Relaxed point defects in NiHfB2O6 (Pnn2)

Each is one defect in a periodic cell, named by the atoms that it adds and removes. Nearby atoms may have rearranged, and its site needn't be the most stable one. Unless it was free, the lattice is the bulk crystal's, which may come from another functional.

One O vacancy (B24Hf12Ni12O71), relaxed in r2SCAN+U:
119
Lattice="4.5486 0 8.4255 0 -10.8497 0 4.5486 -10.8497 -16.851" pbc="T T T"
Ni 4.539 -18.982 -15.296
Ni 4.539 -13.582 -15.312
O 5.359 -20.222 -13.865
O 3.749 -12.322 -13.873
O 3.752 -17.742 -13.843
O 5.325 -14.824 -13.847
B 4.444 -12.138 -12.69
O 5.753 -11.73 -12.727
B 4.686 -9.558 -12.663
B 4.421 -17.578 -12.641
O 5.738 -17.201 -12.645
B 4.659 -14.99 -12.644
O 3.829 -12.347 -11.465
O 3.782 -17.784 -11.432
O 5.302 -14.792 -11.436
O 5.31 -9.355 -11.446
Ni 6.82 -16.291 -11.082
Ni 6.817 -10.852 -11.127
Hf 4.542 -13.567 -9.997
Hf 4.543 -8.151 -9.985
O 6.032 -12.109 -9.657
O 7.62 -20.472 -9.635
O 6.025 -17.536 -9.634
O 3.053 -15.033 -9.636
O 7.603 -15.032 -9.639
O 3.055 -9.613 -9.632
B 6.694 -12.272 -8.45
O 8.015 -18.083 -8.446
B 6.698 -17.705 -8.436
B 2.392 -14.87 -8.43
B 6.935 -14.866 -8.438
O 5.62 -14.48 -8.444
O 3.472 -12.656 -8.438
O 8.009 -12.657 -8.447
B 2.391 -9.449 -8.427
B 6.946 -9.448 -8.437
O 5.629 -9.066 -8.444
O 3.462 -7.237 -8.438
O 6.063 -17.507 -7.221
O 3.031 -15.073 -7.22
O 7.568 -15.075 -7.226
O 6.054 -12.062 -7.24
O 3.039 -9.645 -7.219
O 7.576 -9.643 -7.221
Ni 4.545 -13.573 -6.88
Ni 4.546 -8.148 -6.872
Hf 6.813 -16.286 -5.768
Hf 2.277 -10.861 -5.771
Hf 6.812 -10.862 -5.778
Hf 2.27 -5.438 -5.767
O 5.326 -14.826 -5.422
O 3.761 -12.317 -5.421
O 5.324 -9.402 -5.405
O 3.754 -6.903 -5.414
O 7.918 -9.942 -4.25
O 5.734 -17.202 -4.217
O 7.891 -15.37 -4.219
B 4.663 -14.995 -4.217
B 4.428 -12.159 -4.216
O 1.185 -11.763 -4.231
O 5.746 -11.783 -4.22
O 3.338 -9.943 -4.205
B 4.658 -9.569 -4.201
B 4.421 -6.746 -4.208
O 1.196 -6.35 -4.211
O 3.348 -4.53 -4.214
O 5.303 -14.789 -3.008
O 3.785 -12.36 -3.007
O 5.293 -9.385 -2.986
O 3.787 -6.967 -2.998
Ni 6.81 -16.299 -2.655
Ni 6.829 -10.859 -2.67
Ni 2.278 -5.448 -2.651
Ni 2.271 -10.86 -2.64
Hf 4.547 -13.577 -1.557
Hf 4.508 -8.188 -1.521
O 1.473 -12.111 -1.211
O 6.042 -12.119 -1.219
O 1.515 -6.72 -1.192
O 6.015 -6.716 -1.208
O 3.061 -4.189 -1.207
O 3.056 -9.655 -1.085
O 5.623 -14.489 -0.005
O 3.464 -12.654 -0.017
B 2.149 -12.264 -0.01
B 6.705 -12.276 -0.013
O 5.618 -9.083 0.009
O 3.483 -7.232 0.043
B 2.161 -6.873 0.024
B 6.691 -6.861 -0.01
B 2.384 -4.02 -0.01
O 1.066 -3.647 -0.026
B 2.38 -9.562 0.145
O 1.099 -9.055 0.056
O 6.066 -12.069 1.197
O 1.506 -6.641 1.218
O 6.063 -6.647 1.204
O 3.018 -4.212 1.205
O 1.502 -1.255 1.207
Ni 4.54 -13.57 1.546
Ni 4.54 -8.123 1.563
Hf 2.285 -10.804 2.553
Hf 2.27 -5.426 2.663
O 3.758 -12.257 2.96
O 5.316 -9.397 2.977
O 3.757 -6.889 3.025
O 5.33 -3.969 3.003
B 4.413 -12.133 4.179
O 3.334 -9.918 4.163
B 4.653 -9.555 4.186
B 4.428 -6.73 4.228
O 3.351 -4.512 4.211
B 4.669 -4.137 4.209
O 5.293 -9.363 5.4
O 3.8 -6.936 5.443
O 5.312 -3.937 5.417
O 3.773 -1.513 5.382
Hf 4.57 -8.167 6.885
Hf 4.537 -2.719 6.854
